Relaxed structures from a DFT study of interstitial Au at the extrinsic stacking fault on (111) in Ge (Fd-3m)

They can include metastable forms, forms that only their symmetry keeps from distorting, and reference structures, such as a clean host or a free molecule. Many lattices were held, and may come from another functional. Learned potentials proposed many of the starting structures, and made any amorphous part.

A periodic cell with the fault and a point defect at one site (1 Au and 168 Ge atoms, charge +1), relaxed in r2SCAN:
169
Lattice="12.0491 -6.9566 0 0 13.9131 0 0 0 22.9983" pbc="T T T"
Au 4.013 2.365 0.853
Ge 10.033 -3.478 2.444
Ge 8.042 -0.009 2.441
Ge 12.044 0.003 2.445
Ge 10.047 3.478 2.444
Ge 12.039 6.947 2.441
Ge 4.016 6.965 2.44
Ge 8.037 6.959 2.444
Ge 2.006 10.426 2.443
Ge 6.026 10.426 2.443
Ge 4.016 -0.045 2.481
Ge 1.964 3.497 2.478
Ge 6.067 3.496 2.478
Ge 12.024 -4.657 3.271
Ge 6.049 -1.175 3.271
Ge 10.047 -1.165 3.268
Ge 8.058 2.299 3.271
Ge 2.011 5.822 3.269
Ge 6.022 5.821 3.27
Ge 10.036 5.792 3.268
Ge 0.001 9.274 3.266
Ge 4.017 9.279 3.266
Ge 8.032 9.274 3.266
Ge 1.984 12.738 3.271
Ge 4.017 2.311 3.432
Ge 8.032 -4.639 5.723
Ge 12.04 -4.637 5.728
Ge 6.027 -1.169 5.727
Ge 10.039 -1.16 5.725
Ge 8.041 2.319 5.728
Ge 2.001 5.802 5.727
Ge 6.03 5.802 5.727
Ge 10.041 5.796 5.725
Ge -0.001 9.275 5.723
Ge 4.016 9.272 5.723
Ge 2.005 12.744 5.727
Ge 4.016 2.32 5.872
Ge 8.036 -2.323 6.549
Ge 12.047 -2.318 6.546
Ge 10.046 1.157 6.549
Ge 8.035 4.638 6.547
Ge 12.045 4.634 6.549
Ge 2.007 8.12 6.548
Ge 6.026 8.12 6.548
Ge 10.036 8.113 6.549
Ge 4.017 11.59 6.546
Ge 1.98 1.142 6.569
Ge 6.053 1.142 6.569
Ge 4.016 4.671 6.57
Ge 4.016 -2.319 9.024
Ge 8.034 -2.321 9.027
Ge 2 1.154 9.044
Ge 6.032 1.154 9.044
Ge 10.042 1.157 9.027
Ge 0 4.637 9.025
Ge 4.016 4.647 9.045
Ge 8.032 4.637 9.025
Ge 12.047 4.636 9.027
Ge 2.008 8.118 9.026
Ge 6.024 8.118 9.026
Ge 10.039 8.114 9.027
Ge 12.042 -4.637 9.848
Ge 6.024 -1.167 9.848
Ge 10.04 -1.161 9.844
Ge 4.015 2.318 9.844
Ge 8.038 2.32 9.849
Ge 12.048 2.318 9.843
Ge 2.002 5.801 9.849
Ge 6.028 5.801 9.849
Ge 10.039 5.796 9.844
Ge 4.015 9.275 9.843
Ge 8.031 9.274 9.843
Ge 2.006 12.746 9.848
Ge 8.033 -4.638 12.294
Ge 12.046 -4.635 12.298
Ge 6.025 -1.163 12.298
Ge 10.041 -1.159 12.295
Ge 4.017 2.32 12.296
Ge 8.036 2.321 12.299
Ge 2.005 5.8 12.299
Ge 6.028 5.799 12.299
Ge 10.042 5.798 12.295
Ge 0 9.276 12.294
Ge 4.017 9.276 12.294
Ge 2.009 12.75 12.298
Ge 10.037 -3.477 13.113
Ge 0 0 13.109
Ge 4.016 -0.001 13.111
Ge 8.032 0 13.109
Ge 12.046 0.002 13.113
Ge 2.007 3.479 13.111
Ge 6.025 3.479 13.112
Ge 10.044 3.48 13.114
Ge 4.016 6.957 13.11
Ge 8.035 6.958 13.113
Ge 2.007 10.431 13.113
Ge 6.024 10.431 13.113
Ge 10.037 -3.476 15.59
Ge 0.002 0.002 15.586
Ge 4.016 -0.002 15.588
Ge 8.029 0.002 15.586
Ge 12.045 0.003 15.59
Ge 2.006 3.48 15.589
Ge 6.026 3.48 15.589
Ge 10.044 3.48 15.59
Ge 4.016 6.955 15.586
Ge 8.036 6.959 15.59
Ge 2.008 10.431 15.589
Ge 6.024 10.431 15.589
Ge 8.033 -4.637 16.412
Ge 12.046 -4.635 16.404
Ge 6.025 -1.162 16.403
Ge 10.036 -1.156 16.403
Ge 4.016 2.319 16.4
Ge 8.036 2.321 16.404
Ge 2.006 5.8 16.403
Ge 6.027 5.8 16.403
Ge 10.046 5.801 16.404
Ge 0.001 9.277 16.412
Ge 4.016 9.272 16.405
Ge 2.008 12.751 16.403
Ge 8.032 -4.637 18.869
Ge 12.042 -4.638 18.859
Ge 6.028 -1.164 18.858
Ge 10.029 -1.152 18.858
Ge 4.016 2.317 18.854
Ge 8.039 2.319 18.86
Ge 2.006 5.804 18.858
Ge 6.027 5.804 18.859
Ge 10.051 5.804 18.858
Ge 0 9.276 18.869
Ge 4.016 9.266 18.86
Ge 2.004 12.749 18.858
Ge 10.04 -5.795 19.686
Ge 8.032 -2.319 19.686
Ge 12.041 -2.312 19.656
Ge 2.007 1.159 19.656
Ge 6.026 1.159 19.657
Ge 10.042 1.162 19.686
Ge 4.017 4.638 19.654
Ge 8.041 4.644 19.658
Ge 2.007 8.118 19.686
Ge 6.026 8.118 19.686
Ge 0.001 11.594 19.686
Ge 4.016 11.589 19.661
Ge 10.045 -5.789 22.144
Ge 8.024 -2.318 22.144
Ge 11.945 -2.255 22.108
Ge 1.966 1.142 22.112
Ge 6.066 1.141 22.113
Ge 10.036 1.168 22.144
Ge 4.015 4.682 22.108
Ge 8.134 4.701 22.109
Ge 2.007 8.112 22.144
Ge 6.026 8.113 22.144
Ge 4.015 11.498 22.115
Ge 0.007 11.594 22.145
Ge 4.017 -0.101 22.934
Ge 1.892 3.542 22.919
Ge 6.139 3.54 22.92
Ge 10.015 -3.483 22.983
Ge 8.053 -0.01 22.984
Ge 12.043 0.03 22.984
Ge 10.066 3.474 22.984
Ge 12.03 6.946 22.984
Ge 4.018 6.977 22.984
Ge 8.04 6.987 22.984
Ge 1.994 10.421 22.982
Ge 6.039 10.422 22.983

A periodic cell with the fault and a point defect at one site (1 Au and 168 Ge atoms, charge +1), relaxed in r2SCAN:
169
Lattice="12.0491 -6.9566 0 0 13.9131 0 0 0 22.9983" pbc="T T T"
Ge 4.023 -0.188 0.005
Ge 1.844 3.578 0.006
Ge 6.182 3.571 0.008
Ge 8.131 -0.052 0.053
Ge 11.955 6.904 0.054
Ge 4.02 7.071 0.055
Ge 10.037 -3.475 2.445
Ge 12.045 0.001 2.446
Ge 10.044 3.481 2.446
Ge 8.037 6.958 2.446
Ge 2.009 10.43 2.446
Ge 6.023 10.431 2.446
Ge 4.017 -0.031 2.46
Ge 8.039 -0.003 2.497
Ge 1.98 3.495 2.461
Ge 6.051 3.494 2.462
Ge 4.017 6.964 2.498
Ge 12.043 6.953 2.498
Ge 4.015 2.319 3.221
Ge 8.033 -4.637 3.264
Ge 12.035 -4.633 3.285
Ge 6.028 -1.172 3.285
Ge 10.051 -1.165 3.284
Ge 8.046 2.324 3.285
Ge 1.998 5.807 3.285
Ge 6.036 5.807 3.286
Ge 10.031 5.792 3.284
Ge 0 9.276 3.264
Ge 4.017 9.288 3.285
Ge 2.006 12.74 3.285
Ge 8.033 -4.638 5.724
Ge 12.045 -4.638 5.737
Ge 6.028 -1.163 5.738
Ge 10.047 -1.163 5.738
Ge 4.016 2.318 5.696
Ge 8.038 2.318 5.738
Ge 2.007 5.801 5.738
Ge 6.028 5.801 5.738
Ge 10.037 5.793 5.738
Ge 0.001 9.275 5.724
Ge 4.017 9.281 5.738
Ge 2.007 12.749 5.737
Ge 2.012 1.161 6.537
Ge 6.023 1.161 6.537
Ge 4.018 4.634 6.537
Ge 4.018 -2.316 6.556
Ge 8.037 -2.322 6.55
Ge 10.046 1.158 6.55
Ge 0.003 4.637 6.556
Ge 8.032 4.636 6.556
Ge 12.048 4.635 6.55
Ge 2.009 8.12 6.551
Ge 6.027 8.12 6.55
Ge 10.038 8.114 6.55
Ge 10.041 -5.797 9.027
Ge 4.018 -2.319 9.03
Ge 8.034 -2.32 9.027
Ge 2.012 1.161 9.019
Ge 6.023 1.161 9.019
Ge 10.043 1.159 9.027
Ge 0.001 4.637 9.03
Ge 4.018 4.634 9.019
Ge 8.034 4.637 9.03
Ge 2.009 8.116 9.027
Ge 6.027 8.116 9.027
Ge 0.001 11.593 9.027
Ge 8.033 -4.639 9.842
Ge 2.009 -1.158 9.841
Ge 6.025 -1.158 9.841
Ge 10.041 -1.16 9.842
Ge 0.002 2.318 9.841
Ge 4.017 2.318 9.841
Ge 8.031 2.317 9.841
Ge 2.01 5.795 9.841
Ge 6.024 5.795 9.841
Ge 10.041 5.796 9.842
Ge 0.001 9.275 9.842
Ge 4.017 9.275 9.842
Ge 8.034 -4.637 12.291
Ge 2.011 -1.158 12.293
Ge 6.024 -1.158 12.293
Ge 10.042 -1.158 12.292
Ge 0.003 2.32 12.293
Ge 4.018 2.32 12.293
Ge 8.032 2.32 12.293
Ge 2.01 5.796 12.293
Ge 6.025 5.796 12.293
Ge 10.042 5.798 12.292
Ge 0.001 9.276 12.291
Ge 4.018 9.276 12.292
Ge 6.025 -3.479 13.106
Ge 10.04 -3.478 13.106
Ge 0.001 0 13.103
Ge 4.017 0.004 13.115
Ge 8.032 0 13.104
Ge 2.011 3.477 13.115
Ge 6.022 3.477 13.115
Ge 10.042 3.478 13.107
Ge 0 6.958 13.106
Ge 4.017 6.956 13.104
Ge 8.034 6.958 13.107
Ge 2.008 10.434 13.106
Ge 10.036 -3.476 15.583
Ge 0.001 0.001 15.577
Ge 4.015 0.004 15.596
Ge 8.029 0.001 15.578
Ge 12.044 0.003 15.583
Ge 2.01 3.477 15.596
Ge 6.021 3.477 15.596
Ge 10.044 3.48 15.583
Ge 4.015 6.954 15.578
Ge 8.035 6.96 15.583
Ge 2.007 10.431 15.583
Ge 6.024 10.43 15.583
Ge 8.033 -4.637 16.41
Ge 12.044 -4.637 16.396
Ge 6.026 -1.163 16.396
Ge 10.035 -1.155 16.396
Ge 4.017 2.32 16.438
Ge 8.037 2.319 16.396
Ge 2.005 5.802 16.395
Ge 6.027 5.802 16.396
Ge 10.046 5.801 16.396
Ge 0 9.276 16.41
Ge 4.016 9.269 16.396
Ge 2.006 12.75 16.395
Ge 12.033 -4.642 18.848
Ge 6.033 -1.168 18.848
Ge 10.029 -1.153 18.849
Ge 8.044 2.314 18.849
Ge 2.003 5.812 18.848
Ge 6.026 5.812 18.848
Ge 10.049 5.803 18.849
Ge 4.015 9.264 18.85
Ge 1.995 12.744 18.848
Ge 8.031 -4.637 18.87
Ge 4.015 2.32 18.912
Ge 12.048 2.319 18.87
Ge 12.041 -2.315 19.636
Ge 8.037 4.642 19.636
Ge 4.015 11.588 19.637
Ge 8.035 -2.318 19.688
Ge 1.98 1.144 19.67
Ge 6.05 1.144 19.672
Ge 10.043 1.158 19.688
Ge 12.044 4.637 19.688
Ge 4.014 4.671 19.671
Ge 2.008 8.12 19.688
Ge 6.023 8.121 19.688
Ge 10.037 8.114 19.688
Ge 10.027 -5.79 22.148
Ge 8.03 -2.33 22.149
Ge 11.948 -2.264 22.079
Ge 1.848 1.066 22.125
Ge 6.184 1.062 22.127
Ge 10.056 1.168 22.149
Ge 12.047 4.624 22.149
Ge 8.124 4.691 22.08
Ge 4.009 4.83 22.125
Ge 1.996 8.122 22.149
Ge 6.04 8.127 22.149
Ge 4.012 11.482 22.08
Au 4.013 2.321 22.565
Ge 6.036 -3.482 22.984
Ge 10.024 -3.486 22.983
Ge 10.053 3.472 22.983
Ge 0.001 6.97 22.983
Ge 8.033 6.971 22.983
Ge 1.992 10.426 22.983

A periodic cell with the fault and a point defect at one site (1 Au and 168 Ge atoms, charge +1), relaxed in r2SCAN:
169
Lattice="12.0491 -6.9566 0 0 13.9131 0 0 0 22.9983" pbc="T T T"
Ge 6.021 -3.477 2.429
Ge 10.034 -3.47 2.415
Ge 0 0 2.41
Ge 4.026 0.002 2.415
Ge 8.032 0 2.431
Ge 2.015 3.486 2.414
Ge 6.027 3.48 2.429
Ge 10.037 3.468 2.414
Ge 0 6.953 2.429
Ge 4.016 6.957 2.43
Ge 8.022 6.958 2.414
Ge 2.011 10.425 2.415
Ge 8.034 -4.638 3.239
Ge 2.017 -1.164 3.198
Ge 6.026 -1.159 3.246
Ge 10.04 -1.158 3.246
Ge 0.001 2.329 3.196
Ge 4.015 2.318 3.239
Ge 8.032 2.318 3.246
Ge 2.009 5.799 3.246
Ge 6.023 5.797 3.246
Ge 10.033 5.792 3.197
Ge 0 9.277 3.239
Ge 4.017 9.274 3.247
Ge 2.039 -1.178 5.646
Ge -0.001 2.355 5.644
Ge 10.008 5.778 5.645
Ge 6.019 -1.158 5.704
Ge 10.04 -1.165 5.704
Ge 4.069 2.349 5.7
Ge 8.036 2.32 5.704
Ge 12.048 2.258 5.7
Ge 2.007 5.792 5.703
Ge 6.028 5.799 5.703
Ge 4.011 9.277 5.704
Ge 7.977 9.306 5.7
Ge 10.012 -5.78 6.468
Ge 4.023 -2.323 6.537
Ge 8.029 -2.302 6.539
Ge 10.028 1.147 6.539
Ge 2.036 1.176 6.469
Ge 6.042 1.154 6.538
Ge 0 4.645 6.537
Ge 8.026 4.634 6.536
Ge 4.02 4.655 6.538
Ge 2.02 8.104 6.539
Ge 6.007 8.11 6.539
Ge 0 11.562 6.471
Au 12.044 -6.951 7.778
Ge 4.023 -2.322 9.019
Ge 8.029 -2.303 9.017
Ge 10.026 1.146 9.017
Ge 6.041 1.154 9.017
Ge 0 4.645 9.018
Ge 8.027 4.634 9.018
Ge 4.02 4.655 9.017
Ge 2.02 8.105 9.017
Ge 6.005 8.11 9.017
Ge 10.01 -5.779 9.088
Ge 2.034 1.175 9.085
Ge 0 11.561 9.085
Ge 12.047 -4.601 9.91
Ge 6.02 -1.158 9.851
Ge 10.04 -1.166 9.851
Ge 4.068 2.349 9.854
Ge 8.035 2.321 9.851
Ge 12.046 2.256 9.855
Ge 2.007 5.793 9.851
Ge 6.028 5.798 9.851
Ge 10.009 5.779 9.909
Ge 4.01 9.278 9.851
Ge 7.975 9.305 9.855
Ge 2.038 12.734 9.908
Ge 8.034 -4.638 12.312
Ge 6.026 -1.159 12.304
Ge 10.04 -1.159 12.304
Ge 4.015 2.318 12.311
Ge 8.033 2.318 12.304
Ge 2.009 5.798 12.304
Ge 6.024 5.798 12.304
Ge 0 9.276 12.312
Ge 4.017 9.275 12.304
Ge 2.016 -1.164 12.352
Ge 0.001 2.328 12.353
Ge 10.033 5.793 12.353
Ge 6.02 -3.476 13.125
Ge 10.034 -3.471 13.139
Ge 0 0 13.145
Ge 4.026 0.002 13.14
Ge 8.032 0 13.123
Ge 2.015 3.486 13.14
Ge 6.028 3.48 13.124
Ge 10.038 3.469 13.14
Ge -0.001 6.952 13.125
Ge 4.016 6.956 13.123
Ge 8.023 6.959 13.14
Ge 2.01 10.425 13.139
Ge 6.022 -3.478 15.605
Ge 10.035 -3.476 15.615
Ge -0.001 0 15.62
Ge 4.02 0.004 15.615
Ge 8.032 0 15.602
Ge 12.048 -0.002 15.605
Ge 2.013 3.48 15.615
Ge 6.026 3.479 15.604
Ge 10.041 3.473 15.615
Ge 4.015 6.957 15.602
Ge 8.028 6.96 15.615
Ge 2.007 10.43 15.615
Ge 8.029 -4.635 16.43
Ge 2.011 -1.161 16.427
Ge 6.027 -1.159 16.425
Ge 10.039 -1.157 16.425
Ge 0 2.323 16.427
Ge 4.021 2.322 16.43
Ge 8.032 2.317 16.425
Ge 2.009 5.8 16.425
Ge 6.022 5.798 16.424
Ge 10.038 5.796 16.427
Ge 0 9.271 16.43
Ge 4.017 9.274 16.425
Ge 8.029 -4.636 18.885
Ge 2.009 -1.16 18.882
Ge 6.024 -1.159 18.88
Ge 10.04 -1.159 18.88
Ge -0.001 2.321 18.882
Ge 4.018 2.321 18.884
Ge 8.031 2.319 18.88
Ge 2.007 5.798 18.88
Ge 6.023 5.797 18.88
Ge 10.039 5.797 18.883
Ge -0.001 9.273 18.884
Ge 4.016 9.275 18.88
Ge 10.04 -5.796 19.692
Ge 4.018 -2.319 19.695
Ge 8.031 -2.317 19.694
Ge 2.009 1.161 19.692
Ge 6.026 1.16 19.694
Ge 10.039 1.158 19.694
Ge 0 4.64 19.695
Ge 4.017 4.64 19.694
Ge 8.031 4.637 19.695
Ge 2.009 8.115 19.694
Ge 6.022 8.116 19.694
Ge 0 11.593 19.692
Ge 10.038 -5.796 22.148
Ge 8.029 -2.315 22.149
Ge 2.01 1.161 22.147
Ge 6.028 1.161 22.149
Ge 10.039 1.155 22.149
Ge 4.019 4.641 22.149
Ge 2.009 8.112 22.149
Ge 6.02 8.118 22.149
Ge -0.001 11.592 22.148
Ge 4.016 -2.319 22.152
Ge -0.001 4.639 22.152
Ge 8.031 4.637 22.152
Ge 6.025 -3.478 22.968
Ge 10.036 -3.475 22.959
Ge 0 0.001 22.955
Ge 4.021 0.003 22.959
Ge 8.033 0.001 22.971
Ge 2.013 3.482 22.958
Ge 6.024 3.478 22.968
Ge 10.041 3.473 22.958
Ge 0 6.958 22.968
Ge 4.017 6.957 22.97
Ge 8.028 6.96 22.958
Ge 2.008 10.43 22.959

A periodic cell with the fault and a point defect at one site (1 Au and 168 Ge atoms, charge +1), relaxed in r2SCAN:
169
Lattice="12.0491 -6.9566 0 0 13.9131 0 0 0 22.9983" pbc="T T T"
Ge 10.033 -3.482 2.428
Ge 4.016 -0.049 2.39
Ge 8.037 -0.005 2.425
Ge 1.981 3.491 2.392
Ge 6.052 3.491 2.392
Ge 10.048 3.474 2.427
Ge 0 6.95 2.433
Ge 8.033 6.95 2.432
Ge 4.016 6.956 2.428
Ge 12.045 6.952 2.425
Ge 2.009 10.412 2.408
Ge 6.024 10.411 2.407
Ge 4.017 2.306 3.06
Ge 12.044 -4.639 3.245
Ge 6.035 -1.188 3.21
Ge 10.041 -1.164 3.247
Ge 8.039 2.317 3.244
Ge 2.013 5.797 3.247
Ge 6.021 5.797 3.247
Ge 10.042 5.793 3.247
Ge 0.003 9.268 3.246
Ge 4.017 9.274 3.249
Ge 8.03 9.268 3.246
Ge 1.998 12.725 3.21
Ge 4.016 2.399 5.477
Ge 11.976 -4.569 5.71
Ge 6.044 -1.198 5.658
Ge 10.027 -1.148 5.704
Ge 8.105 2.387 5.71
Ge 2.018 5.819 5.707
Ge 6.016 5.819 5.707
Ge 10.055 5.808 5.704
Ge 0.01 9.273 5.705
Ge 4.016 9.297 5.71
Ge 8.022 9.274 5.704
Ge 1.988 12.715 5.658
Ge 1.923 1.142 6.356
Ge 6.11 1.143 6.356
Ge 4.017 -2.289 6.533
Ge 8.038 -2.329 6.537
Ge 10.062 1.162 6.54
Ge 4.017 4.641 6.52
Ge 12.044 4.628 6.537
Ge 0 4.692 6.541
Ge 8.034 4.692 6.541
Ge 2.018 8.133 6.538
Ge 6.016 8.133 6.538
Ge 10.02 8.119 6.54
Au 4.015 1.213 7.78
Ge 4.017 -2.289 9.023
Ge 8.039 -2.328 9.019
Ge 10.062 1.163 9.016
Ge 4.017 4.643 9.033
Ge 12.044 4.629 9.02
Ge 0 4.692 9.015
Ge 8.034 4.692 9.015
Ge 2.017 8.134 9.019
Ge 6.015 8.134 9.018
Ge 10.019 8.119 9.016
Ge 1.922 1.144 9.201
Ge 6.112 1.142 9.198
Ge 11.974 -4.568 9.845
Ge 8.105 2.388 9.845
Ge 2.016 5.82 9.849
Ge 6.015 5.819 9.849
Ge 4.015 9.298 9.846
Ge 6.045 -1.197 9.897
Ge 10.027 -1.148 9.852
Ge 10.054 5.809 9.852
Ge 0.009 9.274 9.851
Ge 8.021 9.274 9.85
Ge 1.988 12.716 9.897
Ge 4.014 2.403 10.075
Ge 12.044 -4.638 12.306
Ge 6.035 -1.188 12.341
Ge 10.042 -1.164 12.305
Ge 8.039 2.318 12.306
Ge 2.012 5.798 12.304
Ge 6.022 5.798 12.304
Ge 10.041 5.793 12.305
Ge 0.004 9.268 12.304
Ge 4.017 9.275 12.303
Ge 8.03 9.268 12.304
Ge 1.999 12.725 12.341
Ge 4.018 2.306 12.486
Ge 10.032 -3.483 13.127
Ge 8.036 -0.003 13.128
Ge 10.049 3.474 13.127
Ge -0.001 6.951 13.124
Ge 4.016 6.956 13.125
Ge 8.033 6.951 13.123
Ge 12.045 6.953 13.128
Ge 2.008 10.411 13.148
Ge 6.025 10.411 13.148
Ge 4.016 -0.049 13.163
Ge 1.981 3.49 13.16
Ge 6.052 3.491 13.161
Ge 12.048 -6.956 15.606
Ge 10.035 -3.481 15.607
Ge 4.015 -0.017 15.634
Ge 8.031 0 15.606
Ge 12.046 -0.005 15.603
Ge 1.994 3.481 15.632
Ge 6.037 3.48 15.633
Ge 10.044 3.475 15.607
Ge 4.015 6.95 15.604
Ge 8.033 6.952 15.603
Ge 2.007 10.421 15.621
Ge 6.023 10.422 15.621
Ge 12.039 -4.642 16.435
Ge 6.031 -1.169 16.432
Ge 10.038 -1.161 16.42
Ge 4.016 2.316 16.425
Ge 8.042 2.314 16.435
Ge 12.047 2.311 16.43
Ge 2.006 5.801 16.431
Ge 6.026 5.801 16.431
Ge 10.042 5.795 16.42
Ge 4.016 9.263 16.433
Ge 8.034 9.268 16.429
Ge 2 12.744 16.432
Ge 12.042 -4.643 18.887
Ge 6.027 -1.167 18.885
Ge 10.036 -1.162 18.875
Ge 4.015 2.314 18.881
Ge 8.037 2.313 18.887
Ge 12.046 2.312 18.885
Ge 2.005 5.794 18.883
Ge 6.024 5.794 18.883
Ge 10.043 5.795 18.875
Ge 4.015 9.263 18.884
Ge 8.032 9.269 18.885
Ge 2.002 12.746 18.884
Ge 8.035 -2.325 19.698
Ge 12.042 -2.32 19.685
Ge 2.005 1.154 19.691
Ge 6.026 1.154 19.692
Ge 10.042 1.153 19.7
Ge 4.015 4.635 19.693
Ge 8.038 4.637 19.685
Ge 12.045 4.632 19.698
Ge 2.005 8.109 19.697
Ge 6.025 8.109 19.697
Ge 10.038 8.11 19.7
Ge 4.015 11.584 19.683
Ge 12.035 -2.317 22.137
Ge 2.004 1.155 22.146
Ge 6.026 1.154 22.146
Ge 4.015 4.636 22.149
Ge 8.045 4.64 22.137
Ge 2.005 8.105 22.15
Ge 6.026 8.104 22.149
Ge 4.015 11.577 22.134
Ge 8.031 -2.323 22.154
Ge 10.043 1.155 22.155
Ge 10.037 8.111 22.155
Ge -0.001 11.59 22.154
Ge 4.016 -0.018 22.939
Ge 1.993 3.482 22.939
Ge 6.039 3.482 22.939
Ge 10.039 -3.482 22.968
Ge 8.035 -0.002 22.966
Ge 10.042 3.474 22.968
Ge -0.001 6.95 22.973
Ge 4.016 6.954 22.968
Ge 8.033 6.95 22.972
Ge 12.046 6.955 22.966
Ge 2.008 10.422 22.954
Ge 6.024 10.422 22.954

A periodic cell with the fault and a point defect at one site (1 Au and 168 Ge atoms, charge +1), relaxed in r2SCAN:
169
Lattice="12.0491 -6.9566 0 0 13.9131 0 0 0 22.9983" pbc="T T T"
Ge 6.014 -3.471 2.41
Ge 10.038 -3.464 2.41
Ge 4.028 -0.005 2.411
Ge 8.032 0.001 2.428
Ge 2.009 3.493 2.41
Ge 6.033 3.485 2.411
Ge 10.03 3.471 2.409
Ge -0.001 6.946 2.41
Ge 4.015 6.958 2.428
Ge 8.019 6.952 2.41
Ge 2.017 10.428 2.41
Ge -0.001 0.001 2.467
Ge 8.026 -4.634 3.198
Ge 2.031 -1.172 3.233
Ge 6.028 -1.16 3.248
Ge 10.041 -1.155 3.247
Ge -0.001 2.347 3.232
Ge 4.021 2.323 3.198
Ge 8.029 2.318 3.247
Ge 2.008 5.803 3.247
Ge 6.021 5.796 3.247
Ge 10.018 5.785 3.231
Ge -0.001 9.269 3.199
Ge 4.019 9.275 3.247
Ge 12.043 2.202 5.643
Ge 4.111 2.375 5.643
Ge 7.925 9.331 5.642
Ge 12.042 -4.452 5.686
Ge 10.028 -1.155 5.707
Ge 6.039 -1.149 5.707
Ge 8.031 2.308 5.707
Ge 9.888 5.708 5.684
Ge 2.023 5.808 5.707
Ge 6.012 5.804 5.707
Ge 4.011 9.266 5.707
Ge 2.16 12.658 5.687
Au 12.044 -6.952 6.202
Ge 8.032 -2.304 6.546
Ge 10.022 1.148 6.546
Ge 6.039 1.156 6.547
Ge 4.017 4.655 6.547
Ge 2.02 8.111 6.546
Ge 6.003 8.108 6.547
Ge 9.874 -5.69 6.575
Ge 4.111 -2.367 6.608
Ge 2.17 1.253 6.577
Ge 7.944 4.589 6.609
Ge 0.003 4.749 6.609
Ge 0.007 11.402 6.572
Ge 10.01 -5.778 9.044
Ge 8.03 -2.318 9.028
Ge 2.037 1.177 9.046
Ge 6.024 1.162 9.028
Ge 10.041 1.16 9.028
Ge 4.017 4.639 9.028
Ge 2.006 8.117 9.028
Ge 6.023 8.119 9.028
Ge 0 11.562 9.042
Ge 4.025 -2.323 9.072
Ge 8.022 4.634 9.072
Ge -0.001 4.651 9.072
Ge 12.047 -4.641 9.838
Ge 2.002 -1.156 9.838
Ge 10.044 5.801 9.837
Ge 8.011 -4.625 9.873
Ge 6.032 -1.152 9.861
Ge 10.029 -1.154 9.861
Ge 4.034 2.331 9.873
Ge 8.032 2.309 9.86
Ge 12.047 2.298 9.872
Ge 2.016 5.803 9.861
Ge 6.014 5.804 9.861
Ge 4.014 9.265 9.86
Ge 8.025 -4.633 12.32
Ge 2.007 -1.158 12.296
Ge 6.029 -1.156 12.312
Ge 10.037 -1.157 12.312
Ge 0 2.318 12.296
Ge 4.025 2.324 12.32
Ge 8.034 2.315 12.312
Ge 2.013 5.8 12.312
Ge 6.022 5.801 12.312
Ge 10.043 5.799 12.295
Ge 0 9.267 12.319
Ge 4.016 9.272 12.312
Ge 6.018 -3.474 13.132
Ge 10.041 -3.479 13.121
Ge 0 0.001 13.117
Ge 4.015 0 13.121
Ge 8.033 0.001 13.135
Ge 2.007 3.478 13.121
Ge 6.03 3.482 13.132
Ge 10.041 3.48 13.121
Ge 0 6.95 13.132
Ge 4.016 6.957 13.135
Ge 8.033 6.956 13.121
Ge 2.007 10.436 13.122
Ge 6.023 -3.478 15.608
Ge 10.042 -3.48 15.6
Ge 0 -0.001 15.596
Ge 4.015 -0.001 15.6
Ge 8.033 -0.001 15.609
Ge 2.007 3.476 15.6
Ge 6.026 3.478 15.608
Ge 10.041 3.479 15.6
Ge 0 6.954 15.608
Ge 4.016 6.956 15.609
Ge 8.034 6.955 15.6
Ge 2.008 10.435 15.601
Ge 8.035 -4.639 16.421
Ge 2.007 -1.159 16.418
Ge 6.024 -1.158 16.421
Ge 10.041 -1.162 16.421
Ge 0.001 2.317 16.418
Ge 4.016 2.318 16.421
Ge 8.035 2.32 16.421
Ge 2.009 5.794 16.421
Ge 6.027 5.798 16.421
Ge 10.043 5.798 16.418
Ge 0.001 9.276 16.42
Ge 4.015 9.276 16.421
Ge 8.034 -4.639 18.879
Ge 2.006 -1.159 18.875
Ge 6.023 -1.159 18.875
Ge 10.04 -1.162 18.875
Ge 0 2.315 18.874
Ge 4.015 2.317 18.879
Ge 8.035 2.319 18.875
Ge 2.008 5.794 18.875
Ge 6.026 5.798 18.875
Ge 10.043 5.798 18.875
Ge 0 9.276 18.878
Ge 4.014 9.275 18.875
Ge 10.044 -5.799 19.695
Ge 4.015 -2.318 19.684
Ge 8.031 -2.318 19.688
Ge 2.006 1.157 19.695
Ge 6.027 1.16 19.688
Ge 10.042 1.156 19.687
Ge 0 4.634 19.684
Ge 4.019 4.638 19.688
Ge 8.035 4.638 19.684
Ge 2.008 8.113 19.688
Ge 6.023 8.117 19.688
Ge 0 11.596 19.695
Ge 4.012 -2.317 22.138
Ge 8.029 -2.316 22.144
Ge 6.028 1.161 22.144
Ge 10.04 1.154 22.143
Ge -0.001 4.633 22.137
Ge 4.02 4.64 22.144
Ge 8.035 4.639 22.138
Ge 2.008 8.111 22.144
Ge 6.02 8.118 22.144
Ge 10.043 -5.799 22.155
Ge 2.006 1.158 22.155
Ge 0 11.597 22.155
Ge 6.019 -3.475 22.954
Ge 10.038 -3.475 22.954
Ge 0.001 0 22.992
Ge 4.021 0 22.954
Ge 8.033 0 22.966
Ge 2.011 3.482 22.954
Ge 6.031 3.482 22.954
Ge 10.039 3.474 22.954
Ge 0 6.949 22.953
Ge 4.017 6.957 22.966
Ge 8.029 6.957 22.954
Ge 2.01 10.43 22.954
